Relaxed structures: Fm-3m Cu(111) on Fm-3m Al(111)

9 cells of Cu(111) on 7 of Al(111), with [1-10] along [2-31]; the film is strained by −1.7% and −1.7% in the plane and +1.2% along its normal. The learned potential PET-MAD placed the film on the substrate, for up to three pairs of terminations. DFT then relaxed up to 6 Å on each side of the interface, with the rest of the substrate held and the rest of the film rigid, and the same atoms of each slab alone.

The interface (Al42Cu54), relaxed in r2SCAN+rVV10:
96
Lattice="-1.4063 7.3076 0 -5.6254 -4.8717 0 0 0 38.4" pbc="T T F"
Al -5.627 -1.633 7.239
Al -2.814 -1.633 7.239
Al -4.221 0.803 7.239
Al -1.408 0.803 7.239
Al -5.627 3.239 7.239
Al -2.814 3.239 7.239
Al -1.408 5.675 7.239
Al -5.624 -3.252 9.558
Al -4.217 -0.816 9.558
Al -1.405 -0.816 9.558
Al -5.624 1.62 9.558
Al -2.811 1.62 9.558
Al -4.217 4.056 9.558
Al -1.405 4.056 9.558
Al -4.219 -2.436 11.854
Al -5.625 0 11.854
Al -2.813 0 11.854
Al 0 0 11.854
Al -4.219 2.436 11.854
Al -1.406 2.436 11.854
Al -2.813 4.872 11.854
Al -5.625 -1.624 14.151
Al -2.813 -1.624 14.151
Al -4.219 0.812 14.151
Al -1.406 0.812 14.151
Al -5.625 3.248 14.151
Al -2.813 3.248 14.151
Al -1.406 5.684 14.151
Al -5.625 -3.256 16.457
Al -4.228 -0.826 16.475
Al -1.419 -0.797 16.47
Al -5.621 1.624 16.463
Al -2.813 1.628 16.455
Al -4.205 4.066 16.474
Al -1.408 4.062 16.462
Al -5.61 -4.848 18.729
Al -5.672 -0.009 18.735
Al -4.167 2.431 18.731
Al -1.394 2.433 18.719
Al -4.191 -2.532 18.768
Al -2.927 0.025 18.759
Al -2.768 4.982 18.766
Cu -4.569 0.508 20.842
Cu -0.427 1.304 20.824
Cu -2.758 2.059 20.811
Cu -0.894 3.704 20.835
Cu -1.356 6.055 20.817
Cu -5.206 2.942 20.851
Cu -4.169 -1.885 21.045
Cu -2.207 -0.412 20.985
Cu -3.305 4.437 21.015
Cu -6.022 0.179 22.94
Cu -4.175 1.842 22.942
Cu -6.543 2.608 22.941
Cu -5.591 -2.256 23.005
Cu -3.687 -0.592 23.038
Cu -1.829 1.011 22.982
Cu -2.28 3.421 22.997
Cu -4.666 4.242 23.044
Cu -2.749 5.844 23.023
Cu -5.58 1.544 25.036
Cu -4.651 -3.337 25.073
Cu -2.766 -1.703 25.085
Cu -5.112 -0.891 25.068
Cu -0.894 -0.079 25.062
Cu -3.238 0.745 25.069
Cu -1.36 2.353 25.076
Cu -3.701 3.167 25.07
Cu -1.817 4.789 25.068
Cu -4.173 -1.979 27.145
Cu -2.298 -0.356 27.145
Cu -4.642 0.456 27.145
Cu -0.423 1.268 27.145
Cu -2.767 2.08 27.145
Cu -5.111 2.892 27.145
Cu -0.892 3.704 27.145
Cu -3.236 4.516 27.145
Cu -1.361 6.14 27.145
Cu -5.585 -2.257 29.198
Cu -3.71 -0.633 29.198
Cu -6.054 0.179 29.198
Cu -1.835 0.991 29.198
Cu -4.179 1.803 29.198
Cu -6.523 2.615 29.198
Cu -2.304 3.427 29.198
Cu -4.647 4.239 29.198
Cu -2.772 5.862 29.198
Cu -4.647 -3.339 31.252
Cu -2.772 -1.715 31.252
Cu -5.116 -0.903 31.252
Cu -0.897 -0.091 31.252
Cu -3.241 0.721 31.252
Cu -5.585 1.533 31.252
Cu -1.366 2.345 31.252
Cu -3.71 3.157 31.252
Cu -1.835 4.781 31.252

The strained slab of Fm-3m Cu(111) alone (Cu54), relaxed in r2SCAN+rVV10:
54
Lattice="-1.4063 7.3076 0 -5.6254 -4.8717 0 0 0 24" pbc="T T F"
Cu -4.172 -1.974 6.824
Cu -2.297 -0.35 6.824
Cu -4.641 0.462 6.824
Cu -0.421 1.274 6.824
Cu -2.765 2.086 6.824
Cu -5.109 2.898 6.824
Cu -0.89 3.71 6.824
Cu -3.234 4.522 6.824
Cu -1.359 6.146 6.824
Cu -5.578 -2.242 8.884
Cu -3.703 -0.618 8.884
Cu -6.047 0.193 8.884
Cu -1.828 1.005 8.884
Cu -4.171 1.817 8.884
Cu -6.515 2.629 8.884
Cu -2.296 3.441 8.884
Cu -4.64 4.253 8.884
Cu -2.765 5.877 8.884
Cu -4.641 -3.323 10.954
Cu -2.765 -1.699 10.954
Cu -5.109 -0.887 10.954
Cu -0.89 -0.075 10.954
Cu -3.234 0.736 10.954
Cu -5.578 1.548 10.954
Cu -1.359 2.36 10.954
Cu -3.703 3.172 10.954
Cu -1.828 4.796 10.954
Cu -4.174 -1.977 13.024
Cu -2.299 -0.353 13.024
Cu -4.643 0.459 13.024
Cu -0.423 1.271 13.024
Cu -2.767 2.083 13.024
Cu -5.111 2.895 13.024
Cu -0.892 3.707 13.024
Cu -3.236 4.519 13.024
Cu -1.361 6.143 13.024
Cu -5.586 -2.254 15.078
Cu -3.71 -0.63 15.078
Cu -6.054 0.182 15.078
Cu -1.835 0.994 15.078
Cu -4.179 1.805 15.078
Cu -6.523 2.617 15.078
Cu -2.304 3.429 15.078
Cu -4.648 4.241 15.078
Cu -2.773 5.865 15.078
Cu -4.648 -3.336 17.132
Cu -2.773 -1.712 17.132
Cu -5.117 -0.9 17.132
Cu -0.897 -0.088 17.132
Cu -3.241 0.724 17.132
Cu -5.585 1.536 17.132
Cu -1.366 2.348 17.132
Cu -3.71 3.16 17.132
Cu -1.835 4.784 17.132
